Relaxed structures from a DFT study of interstitial H near the interface of Al2O3 on GaN(0001)

They can include metastable forms and reference structures, such as a clean host or a free molecule. Learned potentials proposed many of the starting structures, and made any amorphous part.

A periodic cell (Al52Ga75H5N75O79, charge +1), relaxed in r2SCAN:
286
Lattice="11.4785 0 0 -0.4415 11.47 0 -0.3313 -0.3754 23.6772" pbc="T T T"
N 3.442 0.882 0.006
N 7.884 5.485 0.045
N 8.766 2.446 0.127
N 2.547 3.981 0.053
N 10.975 4.761 0.143
N 6.98 8.557 0.141
N 0.809 10.018 0.124
N 6.558 0.168 0.235
N 0.352 1.664 0.225
N 4.762 6.264 0.163
N 3.925 9.365 0.187
N 1.7 7.036 0.267
N 10.053 7.807 0.32
N 9.175 10.882 0.288
Ga 5.183 1.474 0.695
Ga 2.166 2.187 0.728
Ga 7.378 3.729 0.689
Ga 4.324 4.467 0.749
Ga 10.494 2.989 0.803
Ga 1.248 5.216 0.814
Ga 9.591 5.98 0.83
Ga 6.574 6.748 0.771
Ga 3.495 7.567 0.825
Ga 5.689 9.823 0.837
Ga 2.562 10.607 0.782
Ga 10.982 11.311 0.832
Ga 8.319 0.721 0.866
Ga 0.346 8.302 0.897
Ga 8.697 9.076 0.898
N 5.193 1.436 2.67
N 2.119 2.193 2.685
N 10.507 2.96 2.743
N 7.399 3.719 2.676
N 4.313 4.481 2.705
N 1.238 5.246 2.749
N 6.537 6.78 2.727
N 2.549 10.612 2.729
N 8.294 0.682 2.786
N 9.617 5.998 2.77
N 3.443 7.555 2.757
N 0.356 8.303 2.81
N 8.727 9.081 2.815
N 5.655 9.847 2.766
N 10.96 11.359 2.763
Ga 5.644 3.209 3.342
Ga 6.514 0.176 3.379
Ga 3.439 0.928 3.357
Ga 0.358 1.685 3.377
Ga 8.728 2.475 3.386
Ga 2.558 3.965 3.375
Ga 10.949 4.737 3.404
Ga 7.84 5.489 3.372
Ga 4.77 6.265 3.361
Ga 1.685 7.023 3.414
Ga 10.054 7.787 3.414
Ga 6.96 8.559 3.416
Ga 3.879 9.345 3.387
Ga 0.801 10.094 3.42
Ga 9.181 10.872 3.416
N 6.511 0.173 5.321
N 3.421 0.926 5.308
N 0.342 1.682 5.327
N 8.729 2.462 5.335
N 5.638 3.216 5.296
N 2.538 3.973 5.327
N 7.838 5.506 5.32
N 4.755 6.279 5.311
N 3.865 9.343 5.33
N 10.937 4.74 5.35
N 1.663 7.027 5.353
N 10.052 7.796 5.355
N 6.958 8.577 5.353
N 0.78 10.091 5.355
N 9.175 10.87 5.356
Ga 4.313 4.492 5.934
Ga 8.279 0.672 5.973
Ga 5.182 1.44 5.954
Ga 2.099 2.189 5.98
Ga 10.499 2.953 5.984
Ga 7.396 3.729 5.966
Ga 1.219 5.248 5.997
Ga 9.6 6.012 5.976
Ga 6.522 6.786 5.962
Ga 3.43 7.555 5.962
Ga 0.338 8.306 5.993
Ga 8.735 9.081 5.987
Ga 5.629 9.862 5.97
Ga 2.541 10.616 5.976
Ga 10.942 11.372 5.995
N -0.093 -0.11 7.942
N 8.272 0.662 7.921
N 5.162 1.447 7.896
N 2.081 2.189 7.937
N 10.495 2.944 7.94
N 7.391 3.734 7.916
N 4.303 4.505 7.875
N 9.585 6.013 7.922
N 6.522 6.809 7.906
N 3.414 7.564 7.907
N 0.33 8.3 7.941
N 8.744 9.081 7.931
N 5.617 9.88 7.913
N 2.52 10.616 7.918
N 1.198 5.252 7.961
Ga 8.714 2.444 8.546
Ga 5.612 3.225 8.52
Ga 2.557 3.974 8.53
Ga 4.752 6.293 8.502
Ga 6.957 8.613 8.527
Ga 3.85 9.356 8.541
Ga 6.491 0.201 8.567
Ga 3.413 0.915 8.569
Ga 0.322 1.656 8.609
Ga 10.883 4.741 8.575
Ga 7.822 5.524 8.568
Ga 1.662 7.049 8.576
Ga 10.047 7.781 8.586
Ga 0.775 10.072 8.602
Ga 9.175 10.871 8.575
N 4.753 6.315 10.428
N 6.451 0.263 10.517
N 3.384 0.906 10.521
N 8.704 2.448 10.484
N 5.594 3.247 10.456
N 2.577 3.974 10.485
N 10.843 4.741 10.547
N 7.783 5.535 10.532
N 10.042 7.752 10.537
N 6.955 8.671 10.46
N 3.833 9.372 10.477
N 9.188 10.882 10.515
N 0.303 1.623 10.596
N 1.675 7.024 10.56
N 0.781 10.011 10.557
Ga 1.195 5.209 10.979
Ga 2.091 2.192 11.108
Ga 10.442 2.923 11.121
Ga 7.361 3.718 11.05
Ga 4.342 4.555 11.08
Ga 6.48 6.876 11.08
Ga 3.463 7.593 11.085
Ga 8.745 9.11 11.085
Ga 5.599 9.937 11.076
Ga 8.253 0.661 11.182
Ga 5.098 1.522 11.189
Ga 0.313 8.236 11.244
Ga 2.511 10.598 11.198
Ga 9.508 6.025 11.272
Ga -0.538 11.254 11.273
H 8.289 0.566 12.708
O 1.067 4.991 12.811
O 1.847 2.386 12.933
O 7.275 3.365 12.876
O 4.738 4.781 12.942
O 6.522 7.404 12.851
O 3.856 7.558 12.894
O 9.027 8.966 12.916
O 5.279 10.066 12.886
O 4.659 1.987 12.995
O -0.279 10.636 13.05
O 10.38 3.01 13.067
O 8.987 6.155 13.136
O 0.19 7.821 13.136
O 2.508 10.82 13.076
Al 0.567 3.486 13.67
Al 8.086 7.692 13.656
Al 5.596 3.332 13.778
Al 5.255 8.46 13.805
Al 8.707 2.951 13.886
Al 4.037 6.114 13.893
Al 0.834 6.356 13.895
Al 4.093 10.975 13.981
Al 10.528 9.181 14.052
Al 2.976 2.331 14.33
Al 1.075 11.08 14.267
O 8.611 1.353 14.69
O 2.43 6.158 14.713
O -0.305 5.357 14.867
Al 9.347 5.783 14.894
O 6.93 8.654 14.858
O 5.543 0.524 15.029
O 0.372 0.828 14.993
O 4.253 9.49 14.991
O 4.156 3.518 15.051
O 5.035 6.888 15.099
O 9.589 7.672 15.109
O 3.102 0.708 15.158
O 6.677 3.018 15.237
O 1.441 3.156 15.196
O 8.964 4.079 15.176
O 0.656 9.558 15.214
O 9.416 10.287 15.194
Al 10.12 0.548 15.267
Al 7.028 1.217 15.593
O 7.523 5.996 15.715
Al 7.934 9.695 15.918
Al 6.467 7.364 16.133
Al 7.459 4.265 16.298
Al 0.604 2.09 16.396
Al 2.523 6.508 16.434
Al 4.492 0.895 16.52
Al -0.12 5.242 16.64
O 7.252 11.144 16.564
O 10.301 1.626 16.664
Al 4.095 9.217 16.673
Al 4.315 3.918 16.767
O 0.789 6.754 16.802
O 2.696 8.199 16.78
Al 0.931 8.765 16.788
O 9.755 5.919 17.023
Al 9.541 7.687 17.009
O 7.926 8.366 17.112
O 6.164 1.495 17.226
O 3.83 2.353 17.446
O 0.162 3.704 17.433
O 5.903 4.518 17.39
O 3.19 5.206 17.415
O 5.34 8.11 17.377
O 10.718 8.931 17.448
O 3.969 10.805 17.505
O 1.446 1.249 17.64
O 8.527 3.864 17.775
Al 9.549 2.471 17.972
Al 7.155 0.412 18.085
O 1.526 9.683 18.35
Al 1.605 -0.09 18.614
O 8.559 1.18 18.74
Al 9.077 5.398 18.711
O 9.697 7.284 19.099
Al 5.089 7.7 19.079
Al 3.469 2.344 19.192
Al 5.934 4.662 19.202
Al 10.325 9.27 19.156
Al 0.349 3.53 19.308
O 5.934 10.821 19.267
O 10.657 2.208 19.375
O 2.189 3.629 19.37
O 10.729 4.993 19.426
Al 2.931 5.329 19.355
O 4.66 6.018 19.412
O 8.798 10.187 19.399
Al 4.094 10.662 19.381
O -0.426 11.074 19.443
O 1.66 6.632 19.45
O 3.75 8.833 19.451
O 3.16 0.519 19.556
Al 9.952 0.531 19.669
O 7.561 5.23 19.722
Al 1.951 8.434 19.653
O 4.941 3.255 19.755
Al 7.186 9.713 19.838
Al -0.203 6.674 19.869
O 6.531 8.13 19.929
O 0.15 8.503 20.144
H 0.84 -0.039 20.781
O 0.544 3.633 21.279
O 3.07 5.131 21.284
O 3.935 10.67 21.314
O 9.425 0.654 21.411
O 6.792 2.051 21.372
O 3.396 2.248 21.44
O 1.423 -0.273 21.548
O 2.067 8.665 21.483
Al 5.338 2.951 21.62
O 8.993 3.852 21.579
O 5.839 4.789 21.56
O 10.798 6.303 21.595
O 7.288 9.781 21.615
Al 7.631 5.136 21.674
O 8.027 6.923 21.736
O 4.851 7.657 21.725
Al 3.128 0.459 21.76
Al 2.239 3.643 21.839
O 10.047 9.232 21.788
Al 8.404 2.128 21.925
Al 10.632 4.5 21.949
Al 6.657 8.093 21.88
Al 0.465 9.442 21.905
Al 4.496 5.904 21.983
Al 3.693 9.018 22.017
Al 8.806 10.491 22.148
Al 9.625 7.5 22.18
H 6.274 -0.223 22.892
H -0.011 1.265 22.883
H 1.35 6.685 22.925
N 5.273 2.855 23.639

A periodic cell (Al52Ga75H5N75O79, charge +1), relaxed in r2SCAN:
286
Lattice="11.4785 0 0 -0.4415 11.47 0 -0.3313 -0.3754 23.6772" pbc="T T T"
N 7.925 5.471 0.018
N 0.817 10.088 0.031
N 8.776 2.438 0.148
N 2.561 3.999 0.064
N 11.003 4.769 0.104
N 7 8.541 0.141
N 6.57 0.165 0.231
N 0.367 1.679 0.189
N 4.788 6.264 0.169
N 1.722 7.06 0.243
N 3.934 9.369 0.181
N 10.088 7.821 0.272
N 9.183 10.877 0.284
Ga 5.192 1.478 0.68
Ga 2.185 2.195 0.709
Ga 7.389 3.731 0.696
Ga 2.572 10.629 0.743
Ga 10.518 3.001 0.781
Ga 4.342 4.471 0.756
Ga 1.267 5.242 0.802
Ga 9.629 5.994 0.798
Ga 6.601 6.735 0.765
Ga 3.518 7.574 0.818
Ga 0.379 8.353 0.831
Ga 5.702 9.817 0.825
Ga 10.994 11.332 0.804
Ga 8.327 0.709 0.876
Ga 8.722 9.063 0.883
N 5.213 1.44 2.661
N 2.139 2.202 2.671
N 10.533 2.97 2.724
N 7.424 3.726 2.678
N 4.335 4.487 2.71
N 1.259 5.262 2.737
N 9.647 6.009 2.744
N 6.566 6.779 2.721
N 2.568 10.623 2.702
N 10.98 11.372 2.74
N 8.316 0.684 2.79
N 3.468 7.562 2.751
N 0.385 8.329 2.762
N 8.755 9.083 2.802
N 5.678 9.85 2.757
Ga 3.459 0.935 3.346
Ga 5.665 3.213 3.339
Ga 6.532 0.179 3.374
Ga 0.382 1.694 3.366
Ga 8.757 2.48 3.376
Ga 2.577 3.975 3.365
Ga 10.974 4.747 3.392
Ga 7.874 5.496 3.363
Ga 4.794 6.272 3.356
Ga 1.704 7.043 3.394
Ga 10.091 7.798 3.391
Ga 6.986 8.562 3.404
Ga 3.896 9.356 3.371
Ga 0.824 10.11 3.404
Ga 9.209 10.875 3.406
N 6.538 0.179 5.319
N 3.446 0.935 5.302
N 0.37 1.69 5.319
N 8.763 2.468 5.327
N 5.665 3.222 5.294
N 2.562 3.981 5.319
N 10.967 4.746 5.341
N 7.873 5.514 5.31
N 4.782 6.288 5.307
N 1.687 7.04 5.34
N 10.087 7.804 5.338
N 6.989 8.585 5.344
N 3.888 9.356 5.32
N 0.807 10.104 5.345
N 9.208 10.877 5.349
Ga 4.336 4.498 5.927
Ga 6.552 6.792 5.949
Ga -0.064 -0.087 5.997
Ga 8.31 0.678 5.963
Ga 5.206 1.445 5.953
Ga 2.126 2.199 5.978
Ga 10.531 2.96 5.983
Ga 7.428 3.735 5.953
Ga 1.248 5.258 5.99
Ga 9.634 6.021 5.966
Ga 3.455 7.566 5.952
Ga 0.368 8.319 5.988
Ga 8.768 9.087 5.974
Ga 5.655 9.866 5.96
Ga 2.567 10.628 5.977
N 8.309 0.669 7.914
N 5.19 1.451 7.899
N 2.113 2.2 7.937
N 10.535 2.95 7.943
N 7.429 3.739 7.9
N 4.327 4.511 7.87
N 9.624 6.021 7.915
N 6.556 6.812 7.892
N 3.443 7.575 7.901
N 0.364 8.315 7.941
N 8.781 9.09 7.923
N 5.647 9.881 7.907
N 2.55 10.631 7.926
N -0.057 -0.094 7.952
N 1.234 5.259 7.961
Ga 8.751 2.452 8.539
Ga 5.649 3.236 8.504
Ga 2.586 3.977 8.545
Ga 4.782 6.299 8.488
Ga 6.993 8.615 8.509
Ga 3.877 9.365 8.543
Ga 6.528 0.203 8.554
Ga 3.437 0.933 8.589
Ga 0.366 1.671 8.632
Ga 10.92 4.748 8.576
Ga 7.858 5.527 8.551
Ga 1.692 7.057 8.572
Ga 10.082 7.788 8.581
Ga 0.808 10.086 8.615
Ga 9.209 10.881 8.575
N 5.639 3.262 10.431
N 4.787 6.322 10.412
N 7 8.666 10.442
N 6.501 0.25 10.504
N 3.407 0.933 10.547
N 8.745 2.457 10.478
N 2.607 3.976 10.51
N 7.824 5.536 10.512
N 10.081 7.758 10.536
N 3.86 9.383 10.488
N 9.226 10.892 10.523
N 0.357 1.643 10.634
N 10.885 4.747 10.553
N 1.704 7.034 10.558
N 0.814 10.029 10.586
Ga 7.399 3.725 11.046
Ga 1.232 5.221 10.996
Ga 10.479 2.933 11.134
Ga 4.38 4.56 11.072
Ga 6.52 6.869 11.056
Ga 3.495 7.59 11.081
Ga 8.783 9.114 11.079
Ga 5.646 9.922 11.051
Ga 8.291 0.674 11.173
Ga 5.161 1.526 11.164
Ga 2.133 2.22 11.221
Ga 0.349 8.246 11.243
Ga 2.548 10.625 11.217
Ga 9.543 6.024 11.26
Ga -0.505 11.281 11.293
H 8.334 0.638 12.71
O 1.106 5.045 12.833
O 6.576 7.377 12.825
O 4.816 1.933 12.935
O 7.31 3.394 12.876
O 4.729 4.772 12.932
O 3.865 7.508 12.889
O 9.07 8.973 12.914
O 5.356 9.983 12.874
O 1.821 2.472 13.072
O 10.382 3.015 13.078
O 9.028 6.142 13.121
O -0.256 10.733 13.098
O 2.564 10.882 13.122
O 0.227 7.885 13.162
Al 8.132 7.68 13.642
Al 5.586 3.316 13.735
Al 0.484 3.616 13.781
Al 5.292 8.362 13.795
Al 8.716 2.908 13.873
Al 3.995 6.072 13.923
Al 0.829 6.402 13.919
Al 4.192 10.865 13.916
Al 10.561 9.216 14.052
Al 1.116 11.184 14.304
Al 2.786 2.442 14.576
O 8.622 1.347 14.771
O -0.309 5.263 14.804
O 2.397 6.225 14.779
O 6.957 8.612 14.846
Al 9.323 5.743 14.889
O 5.457 0.483 15.021
O 4.093 3.585 15.035
O 4.244 9.405 14.964
O 5.07 6.851 15.055
O 9.655 7.628 15.094
O 0.361 0.825 15.158
O 6.626 2.988 15.22
O 8.977 4.014 15.187
O 0.703 9.688 15.246
O 9.417 10.234 15.213
O 2.938 0.815 15.322
Al 10.1 0.484 15.354
O 1.296 3.193 15.393
Al 6.966 1.183 15.572
O 7.519 5.944 15.626
Al 7.933 9.634 15.94
Al 6.487 7.311 16.111
Al 7.44 4.236 16.268
Al 4.435 0.866 16.517
Al 2.387 6.501 16.53
O 7.201 11.088 16.538
Al 0.562 1.957 16.622
Al -0.194 5.027 16.592
Al 4.046 9.154 16.652
Al 4.328 3.968 16.757
O 10.291 1.312 16.899
O 9.714 5.827 16.948
O 2.532 8.239 16.865
Al 0.973 9.202 16.905
O 0.745 6.386 16.996
Al 9.628 7.616 16.988
O 7.97 8.265 17.079
O 6.104 1.457 17.198
O 5.314 8.058 17.337
O 3.773 2.387 17.379
O 5.923 4.534 17.372
O 3.267 5.267 17.423
O 10.779 8.9 17.441
O 3.955 10.755 17.447
O -0.176 3.488 17.457
O 8.467 3.829 17.761
Al 9.501 2.46 17.916
Al 7.092 0.365 18.051
O 1.226 1.564 18.317
O 1.544 9.946 18.49
O 8.45 1.197 18.733
Al 9.113 5.368 18.682
O 9.728 7.208 19.009
Al 3.487 2.392 19.136
Al 5.075 7.683 19.053
Al 10.264 9.261 19.131
Al 0.459 3.368 19.248
Al 5.964 4.66 19.194
O 5.88 10.799 19.245
Al 1.482 0.046 19.267
O 2.241 3.724 19.323
O 8.644 10.093 19.303
Al 4.055 10.661 19.336
O -0.677 11.019 19.345
O 10.788 4.914 19.404
Al 2.967 5.377 19.368
O 4.698 6.01 19.435
O 3.744 8.819 19.404
O 1.722 6.674 19.475
Al 9.732 0.366 19.629
O 3.361 0.627 19.556
O 10.419 2.292 19.564
Al 1.947 8.48 19.644
O 4.964 3.267 19.72
O 7.608 5.188 19.726
Al -0.141 6.635 19.78
O 6.509 8.078 19.925
Al 7.077 9.682 19.859
O 0.135 8.497 20.065
H 9.881 2.807 20.211
O 1.568 -0.241 21.156
O 0.585 3.54 21.252
O 3.08 5.143 21.305
O 3.968 10.639 21.298
O 9.308 0.597 21.381
O 6.76 2.045 21.387
O 3.441 2.296 21.477
O 9.062 3.749 21.521
O 10.82 6.282 21.527
O 2.052 8.689 21.463
Al 5.31 2.957 21.61
O 5.859 4.786 21.559
O 7.25 9.75 21.622
Al 3.172 0.464 21.692
Al 7.657 5.117 21.653
O 8.057 6.91 21.715
O 4.847 7.653 21.737
O 10.034 9.251 21.709
Al 0.488 9.605 21.771
Al 2.269 3.647 21.859
Al 10.697 4.491 21.906
Al 6.658 8.053 21.886
Al 8.349 2.069 21.974
Al 4.513 5.903 21.987
Al 3.682 9.016 22.007
Al 9.671 7.502 22.123
Al 8.773 10.452 22.154
H 0.026 1.282 22.845
H 6.279 -0.232 22.887
H 1.39 6.713 22.9
N 3.121 0.52 23.644
N 5.291 2.865 23.652

A periodic cell (Al52Ga75H5N75O79, charge -1), relaxed in r2SCAN:
286
Lattice="11.4785 0 0 -0.4415 11.47 0 -0.3313 -0.3754 23.6772" pbc="T T T"
N 8.731 2.451 0.107
N 2.525 4.018 0.087
N 10.947 4.783 0.128
N 7.857 5.488 0.053
N 0.804 10.108 0.133
N 6.538 0.172 0.226
N 4.742 6.279 0.179
N 1.675 7.066 0.246
N 6.958 8.553 0.151
N 3.89 9.373 0.175
N 0.346 1.732 0.259
N 10.046 7.813 0.278
N 9.175 10.876 0.291
Ga 5.168 1.492 0.675
Ga 2.168 2.209 0.718
Ga 7.352 3.733 0.68
Ga 8.312 0.707 0.822
Ga 10.459 3.015 0.78
Ga 4.31 4.481 0.755
Ga 1.216 5.248 0.798
Ga 9.57 6.001 0.804
Ga 6.556 6.751 0.767
Ga 3.471 7.586 0.811
Ga 0.335 8.364 0.827
Ga 5.66 9.826 0.806
Ga 2.555 10.64 0.765
Ga 10.965 11.367 0.813
Ga 8.691 9.087 0.856
N 5.187 1.445 2.67
N 2.117 2.209 2.692
N 10.493 2.978 2.736
N 7.394 3.728 2.685
N 4.303 4.496 2.722
N 1.222 5.267 2.745
N 6.528 6.788 2.733
N 2.547 10.631 2.73
N 8.287 0.689 2.767
N 9.608 6.015 2.759
N 3.43 7.569 2.755
N 0.348 8.331 2.772
N 8.722 9.089 2.796
N 5.645 9.855 2.753
N 10.951 11.385 2.77
Ga 5.637 3.218 3.332
Ga 6.51 0.184 3.357
Ga 3.435 0.943 3.351
Ga 0.351 1.704 3.363
Ga 8.72 2.478 3.369
Ga 2.545 3.984 3.364
Ga 10.936 4.752 3.389
Ga 7.836 5.499 3.358
Ga 4.759 6.28 3.353
Ga 1.666 7.048 3.389
Ga 10.053 7.805 3.384
Ga 6.957 8.572 3.392
Ga 3.87 9.36 3.372
Ga 0.792 10.116 3.396
Ga 9.176 10.882 3.389
N 6.514 0.179 5.314
N 3.422 0.936 5.312
N 0.344 1.695 5.326
N 8.734 2.465 5.331
N 5.638 3.223 5.297
N 2.535 3.985 5.325
N 10.938 4.748 5.345
N 7.843 5.514 5.315
N 4.755 6.29 5.311
N 1.659 7.04 5.341
N 10.056 7.805 5.34
N 6.962 8.587 5.342
N 3.865 9.354 5.326
N 0.781 10.102 5.347
N 9.177 10.877 5.346
Ga 5.185 1.445 5.947
Ga 4.312 4.499 5.923
Ga 6.526 6.795 5.945
Ga 3.427 7.565 5.947
Ga 11.385 -0.087 5.983
Ga 8.282 0.676 5.961
Ga 2.1 2.2 5.974
Ga 10.502 2.961 5.977
Ga 7.402 3.734 5.951
Ga 1.219 5.26 5.987
Ga 9.605 6.022 5.963
Ga 0.339 8.319 5.981
Ga 8.74 9.089 5.969
Ga 5.632 9.868 5.956
Ga 2.541 10.626 5.971
N -0.082 -0.102 7.942
N 8.284 0.664 7.918
N 5.171 1.446 7.896
N 2.092 2.195 7.936
N 10.512 2.948 7.94
N 7.408 3.735 7.904
N 4.31 4.508 7.869
N 9.601 6.016 7.915
N 6.535 6.811 7.891
N 3.42 7.569 7.897
N 0.34 8.306 7.936
N 8.757 9.084 7.922
N 5.626 9.88 7.906
N 2.528 10.623 7.921
N 1.211 5.256 7.958
Ga 8.732 2.446 8.539
Ga 5.628 3.229 8.504
Ga 2.567 3.976 8.536
Ga 4.762 6.298 8.484
Ga 6.97 8.613 8.515
Ga 3.858 9.357 8.537
Ga 6.503 0.199 8.563
Ga 3.419 0.925 8.577
Ga 0.341 1.662 8.619
Ga 10.899 4.745 8.578
Ga 7.836 5.525 8.554
Ga 1.671 7.053 8.572
Ga 10.059 7.783 8.581
Ga 0.783 10.077 8.603
Ga 9.187 10.873 8.573
N 5.622 3.247 10.432
N 4.773 6.319 10.404
N 6.977 8.663 10.446
N 6.473 0.25 10.516
N 3.393 0.917 10.532
N 8.736 2.447 10.477
N 2.597 3.971 10.493
N 7.807 5.529 10.516
N 10.062 7.747 10.533
N 3.847 9.367 10.476
N 9.206 10.879 10.519
N 0.336 1.625 10.612
N 10.872 4.74 10.553
N 1.691 7.025 10.554
N 0.793 10.011 10.565
Ga 7.386 3.715 11.041
Ga 1.222 5.212 10.998
Ga 10.474 2.922 11.136
Ga 4.37 4.557 11.065
Ga 6.501 6.864 11.069
Ga 3.482 7.58 11.09
Ga 8.762 9.101 11.089
Ga 5.621 9.918 11.07
Ga 8.274 0.663 11.176
Ga 5.126 1.523 11.182
Ga 2.114 2.206 11.18
Ga 0.331 8.231 11.249
Ga 2.53 10.601 11.194
Ga 9.529 6.016 11.275
Ga -0.52 11.259 11.288
H 8.314 0.607 12.708
O 1.132 5.022 12.831
O 6.568 7.376 12.83
O 7.31 3.35 12.861
O 4.786 4.801 12.897
O 3.86 7.496 12.893
O 9.055 8.944 12.912
O 5.305 9.989 12.881
O 4.722 1.986 12.953
O 1.835 2.438 13.011
O 10.407 2.996 13.07
O 9.031 6.119 13.125
O -0.262 10.682 13.074
O 2.542 10.815 13.073
O 0.219 7.837 13.151
Al 5.605 3.333 13.739
Al 8.125 7.654 13.668
Al 0.534 3.578 13.784
Al 5.28 8.376 13.813
Al 8.734 2.895 13.864
Al 4.013 6.055 13.93
Al 0.845 6.37 13.931
Al 4.134 10.884 13.96
Al 10.548 9.177 14.07
Al 1.121 11.113 14.28
Al 2.903 2.379 14.454
O 8.66 1.331 14.737
O -0.27 5.219 14.816
O 2.415 6.206 14.782
O 6.945 8.621 14.841
Al 9.347 5.735 14.914
O 5.547 0.47 14.983
O 4.12 3.641 14.964
O 4.227 9.411 14.981
O 0.428 0.773 15.136
O 5.068 6.859 15.063
O 9.636 7.63 15.081
O 3.078 0.719 15.178
O 6.643 2.974 15.213
O 8.969 4.014 15.151
O 0.699 9.614 15.22
O 9.427 10.242 15.187
Al 10.152 0.491 15.345
O 1.408 3.116 15.324
Al 7.031 1.168 15.579
O 7.51 5.944 15.607
Al 7.955 9.628 15.93
Al 6.487 7.318 16.131
Al 7.46 4.225 16.26
Al 4.519 0.835 16.492
Al 2.4 6.499 16.538
O 7.25 11.085 16.534
Al 0.655 1.964 16.598
Al -0.167 5.057 16.627
Al 4.342 3.983 16.697
Al 4.048 9.153 16.675
O 10.355 1.42 16.814
O 9.714 5.806 16.88
O 0.728 6.482 16.946
O 2.554 8.227 16.852
Al 0.945 9.127 16.899
Al 9.593 7.591 17.042
O 7.939 8.249 17.056
O 6.155 1.431 17.193
O 3.828 2.379 17.232
O 5.924 4.544 17.334
O 3.238 5.22 17.409
O 5.304 8.052 17.363
O 10.71 8.931 17.392
O -0.003 3.526 17.456
O 4.001 10.752 17.455
O 8.505 3.815 17.734
Al 9.588 2.465 17.979
Al 7.16 0.356 18.063
O 1.533 1.402 18.093
O 1.548 9.906 18.448
O 8.507 1.208 18.69
Al 9.046 5.342 18.672
Al 3.313 2.339 18.923
O 9.624 7.131 18.931
Al 5.059 7.718 19.097
Al 10.279 9.348 19.096
Al 1.551 0.012 19.213
Al 5.885 4.661 19.159
O 2.139 3.679 19.331
O 8.681 10.145 19.275
O 5.929 10.819 19.272
Al 0.325 3.461 19.359
O 10.724 4.934 19.358
Al 2.952 5.319 19.387
O 4.664 6.036 19.419
Al 4.114 10.678 19.369
O -0.619 11.044 19.356
O 10.572 2.204 19.469
O 1.723 6.628 19.485
O 3.715 8.842 19.455
O 3.475 0.656 19.565
O 4.782 3.326 19.637
Al 9.844 0.53 19.665
O 7.522 5.175 19.692
Al -0.204 6.634 19.744
Al 1.881 8.47 19.668
O 0.088 8.401 19.854
Al 7.154 9.742 19.927
O 6.483 8.16 19.965
O 1.681 -0.169 21.086
O 9.153 0.655 21.322
O 6.68 2.133 21.335
O 0.536 3.611 21.299
O 3.057 5.129 21.314
O 4.007 10.646 21.335
Al 5.208 2.993 21.55
O 10.766 6.243 21.501
O 1.911 8.792 21.471
O 3.428 2.323 21.569
O 8.948 3.844 21.576
O 5.787 4.794 21.554
Al 7.584 5.114 21.64
O 10.05 9.075 21.637
Al 3.227 0.503 21.675
O 7.99 6.884 21.727
O 4.797 7.673 21.743
O 7.396 9.746 21.67
Al 8.294 2.128 21.885
Al 2.228 3.65 21.874
Al 10.599 4.48 21.921
Al 6.651 8.102 21.89
Al 0.343 9.884 21.89
Al 4.471 5.927 21.993
Al 3.589 9.027 21.981
Al 9.626 7.44 22.115
Al 9.011 10.512 22.123
H 11.08 -0.322 22.158
H 6.247 -0.235 22.882
H -0.022 1.269 22.919
H 1.328 6.729 22.903
N 3.1 0.526 23.661
N 5.256 2.878 23.671
